Relaxed crystal structures

K3NaP2O6F2 (P-3m1), relaxed in r2SCAN+rVV10:
{"group": "P-3m1", "cell": {"a": 5.684, "c": 7.288}, "sites": [["K", "1a", 0, 0, 0], ["K", "2d", "1/3", "2/3", 0.3338], ["Na", "1b", 0, 0, 0.5], ["P", "2d", "1/3", "2/3", 0.7568], ["O", "6i", 0.1846, 0.8154, 0.7069], ["F", "2d", "1/3", "2/3", 0.9802]]}

K3NaBe2F8 (P-3m1), relaxed in r2SCAN+rVV10:
{"group": "P-3m1", "cell": {"a": 5.528, "c": 7.091}, "sites": [["K", "1a", 0, 0, 0], ["K", "2d", "1/3", "2/3", 0.3389], ["Na", "1b", 0, 0, 0.5], ["Be", "2d", "1/3", "2/3", 0.7759], ["F", "6i", 0.1823, 0.8177, 0.6914], ["F", "2d", "1/3", "2/3", 0.9882]]}

K4Li3Be3(BF4)F12 (P-43n), relaxed in r2SCAN+rVV10:
{"group": "P-43n", "cell": {"a": 9.225}, "sites": [["K", "8e", 0.2051, 0.2051, 0.2051], ["Li", "6d", 0.25, 0, 0.5], ["Be", "6c", 0.25, 0.5, 0], ["B", "2a", 0, 0, 0], ["F", "24i", 0.1407, 0.1606, 0.4832], ["F", "8e", 0.9122, 0.9122, 0.9122]]}

K8Li6Be6SiF30 (Pm-3), relaxed in r2SCAN+rVV10:
{"group": "Pm-3", "cell": {"a": 9.312}, "sites": [["K", "8i", 0.2172, 0.2172, 0.2172], ["Li", "6f", 0.2514, 0, 0.5], ["Be", "6g", 0.2489, 0.5, 0], ["Si", "1a", 0, 0, 0], ["F", "6e", 0.1824, 0, 0], ["F", "12j", 0, 0.3382, 0.3593], ["F", "12k", 0.5, 0.1406, 0.1601]]}

K8Li6Be6SiF30 (P3), relaxed in r2SCAN+rVV10:
{"group": "P3", "cell": {"a": 13.094, "c": 5.266}, "sites": [["K", "3d", 0.1244, 0.2625, 0.27], ["K", "3d", 0.8659, 0.7169, 0.7441], ["K", "1b", "1/3", "2/3", 0.6029], ["K", "1c", "2/3", "1/3", 0.1309], ["Be", "3d", 0.3225, 0.414, 0.7138], ["Be", "3d", 0.6756, 0.5873, 0.2086], ["Li", "3d", 0.0676, 0.4173, 0.7168], ["Li", "3d", 0.9366, 0.585, 0.208], ["Si", "1a", 0, 0, -0.0737], ["F", "3d", 0.2102, 0.4229, 0.6589], ["F", "3d", 0.7899, 0.5786, 0.1719], ["F", "3d", 0.1112, 0.5716, 0.7183], ["F", "3d", 0.8917, 0.4302, 0.1926], ["F", "3d", -0.004, 0.3283, -0.002], ["F", "3d", 1.0054, 0.6665, 0.4976], ["F", "3d", 0.9664, 0.3196, 0.4655], ["F", "3d", 0.0371, 0.6891, -0.0343], ["F", "3d", 0.9425, 0.8778, 0.1139], ["F", "3d", 0.0578, 0.123, 0.7424]]}

K7Li6Be6(PF6)F24 (R3), relaxed in r2SCAN+rVV10:
{"group": "R3", "cell": {"a": 13.186, "c": 16.215}, "sites": [["K", "3a", 0, 0, 0.21], ["K", "9b", 0.2971, 0.1514, -0.1032], ["K", "9b", -0.3089, -0.1592, 0.0525], ["Li", "9b", 0.0009, -0.2484, 0.2238], ["Li", "9b", -0.3338, -0.4259, 0.0559], ["Be", "9b", -0.001, 0.2521, 0.2237], ["Be", "9b", -0.3323, 0.0779, 0.0567], ["P", "3a", 0, 0, -0.0108], ["F", "9b", -0.1277, -0.2337, 0.2414], ["F", "9b", -0.1941, -0.4148, 0.0394], ["F", "9b", 0.0185, 0.3366, -0.1858], ["F", "9b", 0.3219, 0.3326, -0.1994], ["F", "9b", -0.1063, -0.242, -0.261], ["F", "9b", 0.1046, 0.2333, 0.2067], ["F", "9b", 0.3458, -0.0047, -0.0334], ["F", "9b", -0.3455, -0.0022, -0.0188], ["F", "9b", 0.1158, 0.0597, 0.0474], ["F", "9b", -0.1161, -0.0599, -0.0676]]}

K8Li5Be7AlF30 (Pmm2), relaxed in r2SCAN+rVV10:
{"group": "Pmm2", "cell": {"a": 9.216, "b": 9.284, "c": 9.231}, "sites": [["K", "4i", 0.2116, 0.2893, 0], ["K", "4i", 0.2121, 0.3015, 0.4167], ["Li", "1a", 0, 0, 0.9611], ["Li", "2f", 0.2448, 0.5, 0.7108], ["Li", "2h", 0.5, 0.248, 0.214], ["Be", "1a", 0, 0, 0.4589], ["Be", "1d", 0.5, 0.5, 0.4631], ["Be", "1d", 0.5, 0.5, 0.962], ["Be", "2e", 0.2446, 0, 0.2154], ["Be", "2g", 0, 0.2435, 0.7052], ["Al", "1b", 0, 0.5, 0.2041], ["F", "1b", 0, 0.5, 0.0076], ["F", "1b", 0, 0.5, 0.4015], ["F", "2e", 0.1385, 0, 0.3616], ["F", "2e", 0.1578, 0, 0.0755], ["F", "2f", 0.1963, 0.5, 0.2046], ["F", "2f", 0.3575, 0.5, 0.8715], ["F", "2f", 0.359, 0.5, 0.5533], ["F", "2g", 0, 0.1375, 0.5575], ["F", "2g", 0, 0.155, 0.8439], ["F", "2g", 0, 0.304, 0.2064], ["F", "2h", 0.5, 0.3575, 0.0508], ["F", "2h", 0.5, 0.3596, 0.3731], ["F", "4i", 0.1398, 0.3304, 0.6956], ["F", "4i", 0.3337, 0.1382, 0.2247]]}

K8Li6Be6GeF30 (P3), relaxed in r2SCAN+rVV10:
{"group": "P3", "cell": {"a": 13.125, "c": 5.264}, "sites": [["K", "3d", 0.1262, 0.2667, 0.27], ["K", "3d", 0.8653, 0.7154, 0.7425], ["K", "1b", "1/3", "2/3", 0.6103], ["K", "1c", "2/3", "1/3", 0.1353], ["Be", "3d", 0.323, 0.4145, 0.7158], ["Be", "3d", 0.6754, 0.5868, 0.2099], ["Li", "3d", 0.0677, 0.4174, 0.7184], ["Li", "3d", 0.9361, 0.5846, 0.2095], ["Ge", "1a", 0, 0, -0.0658], ["F", "3d", 0.2107, 0.4235, 0.6635], ["F", "3d", 0.7896, 0.578, 0.1753], ["F", "3d", 0.1115, 0.5715, 0.7208], ["F", "3d", 0.8913, 0.43, 0.1938], ["F", "3d", -0.0051, 0.3282, -0.002], ["F", "3d", 0.0062, 0.666, 0.4983], ["F", "3d", 0.967, 0.3207, 0.4662], ["F", "3d", 0.0362, 0.6879, -0.0332], ["F", "3d", 0.9391, 0.8702, 0.1331], ["F", "3d", 0.0613, 0.1308, 0.7395]]}

K8Li6Be6GeF30 (Pm-3), relaxed in r2SCAN+rVV10:
{"group": "Pm-3", "cell": {"a": 9.317}, "sites": [["K", "8i", 0.2191, 0.2191, 0.2191], ["Li", "6f", 0.2506, 0, 0.5], ["Be", "6g", 0.2493, 0.5, 0], ["Ge", "1a", 0, 0, 0], ["F", "6e", 0.1938, 0, 0], ["F", "12j", 0, 0.3386, 0.3593], ["F", "12k", 0.5, 0.1408, 0.1609]]}

K8Li6Be6GeF30 (P3), relaxed in r2SCAN+rVV10:
{"group": "P3", "cell": {"a": 5.12, "c": 30.458}, "sites": [["K", "1a", 0, 0, 0.018], ["K", "1a", 0, 0, 0.1566], ["K", "1a", 0, 0, 0.295], ["K", "1a", 0, 0, 0.4333], ["K", "1a", 0, 0, 0.5717], ["K", "1a", 0, 0, 0.7098], ["K", "1a", 0, 0, 0.8424], ["K", "1b", "1/3", "2/3", 0.9417], ["Be", "1b", "1/3", "2/3", 0.0726], ["Be", "1c", "2/3", "1/3", 0.2113], ["Be", "1b", "1/3", "2/3", 0.3497], ["Be", "1c", "2/3", "1/3", 0.488], ["Be", "1b", "1/3", "2/3", 0.6264], ["Be", "1c", "2/3", "1/3", 0.7649], ["Li", "1c", "2/3", "1/3", 0.1015], ["Li", "1b", "1/3", "2/3", 0.2398], ["Li", "1c", "2/3", "1/3", 0.3782], ["Li", "1b", "1/3", "2/3", 0.5166], ["Li", "1c", "2/3", "1/3", 0.655], ["Li", "1b", "1/3", "2/3", 0.7988], ["Ge", "1c", "2/3", "1/3", 0.9038], ["F", "1b", "1/3", "2/3", 0.0222], ["F", "1c", "2/3", "1/3", 0.1606], ["F", "1b", "1/3", "2/3", 0.299], ["F", "1c", "2/3", "1/3", 0.4373], ["F", "1b", "1/3", "2/3", 0.5757], ["F", "1c", "2/3", "1/3", 0.7142], ["F", "3d", 0.3383, 0.3796, 0.0882], ["F", "3d", 0.6612, 0.6197, 0.2267], ["F", "3d", 0.3388, 0.3803, 0.3651], ["F", "3d", 0.6612, 0.6197, 0.5035], ["F", "3d", 0.3388, 0.3802, 0.6418], ["F", "3d", 0.6457, 0.6132, 0.7799], ["F", "3d", 0.4989, 0.4927, 0.8695], ["F", "3d", 0.8305, 0.1721, 0.939]]}

K4Li3Be3(BF4)F12 (P-43n), relaxed in PBEsol:
{"group": "P-43n", "cell": {"a": 9.328}, "sites": [["K", "8e", 0.21, 0.21, 0.21], ["Li", "6d", 0.25, 0, 0.5], ["Be", "6c", 0.25, 0.5, 0], ["B", "2a", 0, 0, 0], ["F", "24i", 0.1402, 0.161, 0.4841], ["F", "8e", 0.9128, 0.9128, 0.9128]]}

K4Li3Be3(BF4)F12 (P1), relaxed in PBEsol:
{"group": "P1", "cell": {"a": 9.42, "b": 9.358, "c": 9.355, "alpha": 90.1, "beta": 90.16, "gamma": 90.14}, "sites": [["K", "1a", 0.225, 0.225, 0.225], ["K", "1a", 0.2035, 0.8107, 0.8122], ["K", "1a", 0.7601, 0.2546, 0.7658], ["K", "1a", 0.7506, 0.7537, 0.2689], ["K", "1a", 0.7342, 0.7474, 0.7468], ["K", "1a", 0.7604, 0.2433, 0.2457], ["K", "1a", 0.285, 0.7195, 0.3046], ["K", "1a", 0.2965, 0.3097, 0.7151], ["Li", "1a", 0.2513, 0.0095, 0.5127], ["Li", "1a", 0.7516, 0.01, 0.5126], ["Li", "1a", 0.5001, 0.2614, 0.0122], ["Li", "1a", 0.5004, 0.76, 0.0117], ["Li", "1a", 0.002, 0.5091, 0.2609], ["Li", "1a", 0.0028, 0.5096, 0.7626], ["Be", "1a", 0.2514, 0.5116, 0.0112], ["Be", "1a", 0.7513, 0.5106, 0.01], ["Be", "1a", 0.0059, 0.2592, 0.5076], ["Be", "1a", 0.0038, 0.7599, 0.5162], ["Be", "1a", 0.4985, 0.005, 0.2631], ["Be", "1a", 0.4977, 0.0127, 0.7621], ["B", "1a", -0.0303, 0.0108, 0.0176], ["B", "1a", 0.5311, 0.5012, 0.5019], ["F", "1a", -0.0788, 0.1499, 0.9876], ["F", "1a", 0.9383, 0.9188, 0.9024], ["F", "1a", 0.1185, 1.0141, 0.0376], ["F", "1a", 0.9038, 0.9628, 0.143], ["F", "1a", 0.5775, 0.6448, 0.503], ["F", "1a", 0.6005, 0.4268, 0.3934], ["F", "1a", 0.5595, 0.4382, 0.636], ["F", "1a", 0.3827, 0.4977, 0.4781], ["F", "1a", 0.1471, 0.1729, 0.5016], ["F", "1a", 0.8659, 0.8511, 0.5093], ["F", "1a", 0.8676, 0.1681, 0.5151], ["F", "1a", 0.1451, 0.8465, 0.5251], ["F", "1a", 0.4937, 0.1418, 0.1685], ["F", "1a", 0.4889, 0.8727, 0.8516], ["F", "1a", 0.5043, 0.8612, 0.1789], ["F", "1a", 0.5074, 0.1537, 0.8498], ["F", "1a", 0.1628, 0.4994, 0.151], ["F", "1a", 0.8398, 0.5078, 0.8694], ["F", "1a", 0.1652, 0.5241, 0.8695], ["F", "1a", 0.8429, 0.5126, 0.1485], ["F", "1a", 0.6616, 0.6503, 1.0079], ["F", "1a", 0.3396, 0.3714, 0.9997], ["F", "1a", 0.6607, 0.3713, 0.0125], ["F", "1a", 0.3381, 0.6528, 0.0248], ["F", "1a", 0.9948, 0.6727, 0.6571], ["F", "1a", 0.9994, 0.3427, 0.3635], ["F", "1a", 0.0102, 0.6679, 0.3771], ["F", "1a", 0.013, 0.3522, 0.6455], ["F", "1a", 0.6362, 1.0052, 0.6714], ["F", "1a", 0.3576, 1.0001, 0.35], ["F", "1a", 0.3562, 0.0233, 0.676], ["F", "1a", 0.6361, 0.0119, 0.3548]]}

K4Li3Be3(BF4)F12 (Cc), relaxed in r2SCAN+rVV10:
{"group": "Cc", "cell": {"a": 13.105, "b": 13.197, "c": 9.226, "beta": 90.1}, "sites": [["K", "4a", 0, 0.009, 0], ["K", "4a", 0.0004, 0.4466, 0.5688], ["K", "4a", 0.2157, 0.2527, 0.98], ["K", "4a", 0.2831, 0.2464, 0.4788], ["Li", "4a", 0.1252, 0.1264, 0.2637], ["Li", "4a", 0.2494, 0.499, 0.014], ["Li", "4a", 0.376, 0.1248, 0.7621], ["Be", "4a", 0.1238, 0.3763, 0.2651], ["Be", "4a", 0.2523, 0.0027, 0.0131], ["Be", "4a", 0.3737, 0.3724, 0.7607], ["B", "4a", 0.4992, 0.2732, 0.2703], ["F", "4a", 0.0097, 0.4043, 0.2809], ["F", "4a", 0.0864, 0.2797, 0.7242], ["F", "4a", 0.1483, 0.2617, 0.2537], ["F", "4a", 0.161, 0.4264, 0.1228], ["F", "4a", 0.1762, 0.4136, 0.4055], ["F", "4a", 0.1781, 0.0687, 0.1029], ["F", "4a", 0.1862, 0.071, 0.4218], ["F", "4a", 0.3171, 0.0785, 0.9247], ["F", "4a", 0.3258, 0.4159, 0.901], ["F", "4a", 0.3288, 0.0624, 0.601], ["F", "4a", 0.3318, 0.42, 0.6193], ["F", "4a", 0.3467, 0.2582, 0.7543], ["F", "4a", 0.4116, 0.2206, 0.2247], ["F", "4a", 0.4893, 0.3944, 0.7652], ["F", "4a", 0.4992, 0.3715, 0.2153], ["F", "4a", 0.4996, 0.2786, 0.4233]]}

K4Li3Be3(BF4)F12 (P3), relaxed in r2SCAN+rVV10:
{"group": "P3", "cell": {"a": 4.996, "c": 17.009}, "sites": [["K", "1a", 0, 0, 0.003], ["K", "1a", 0, 0, 0.2473], ["K", "1a", 0, 0, 0.4983], ["K", "1a", 0, 0, 0.7503], ["Be", "1b", "1/3", "2/3", 0.0977], ["Be", "1c", "2/3", "1/3", 0.3509], ["Be", "1b", "1/3", "2/3", 0.6015], ["B", "1c", "2/3", "1/3", 0.8497], ["Li", "1c", "2/3", "1/3", 0.1525], ["Li", "1b", "1/3", "2/3", 0.4029], ["Li", "1c", "2/3", "1/3", 0.6521], ["F", "1b", "1/3", "2/3", 0.0086], ["F", "1c", "2/3", "1/3", 0.2607], ["F", "1b", "1/3", "2/3", 0.5113], ["F", "1c", "2/3", "1/3", 0.7632], ["F", "3d", 0.3329, 0.3728, 0.129], ["F", "3d", 0.6679, 0.6275, 0.3803], ["F", "3d", 0.3342, 0.3734, 0.6308], ["F", "3d", 0.7289, 0.6238, 0.8728]]}

K4Li3Be3(BF4)F12 (R3c), relaxed in PBEsol:
{"group": "R3c", "cell": {"a": 13.292, "c": 16.213}, "sites": [["K", "6a", 0, 0, 0.232], ["K", "18b", 0.3013, 0.1503, -0.0763], ["Li", "18b", 0.0002, -0.2499, 0.2486], ["Be", "18b", 0.0003, 0.2499, 0.2484], ["B", "6a", 0, 0, -0.0107], ["F", "18b", -0.1253, -0.2294, 0.2627], ["F", "18b", -0.2048, -0.4305, 0.0617], ["F", "18b", 0.0157, 0.3352, -0.1584], ["F", "18b", 0.3088, 0.3206, -0.1723], ["F", "6a", 0, 0, -0.0977], ["F", "18b", -0.0895, -0.1078, 0.0182]]}
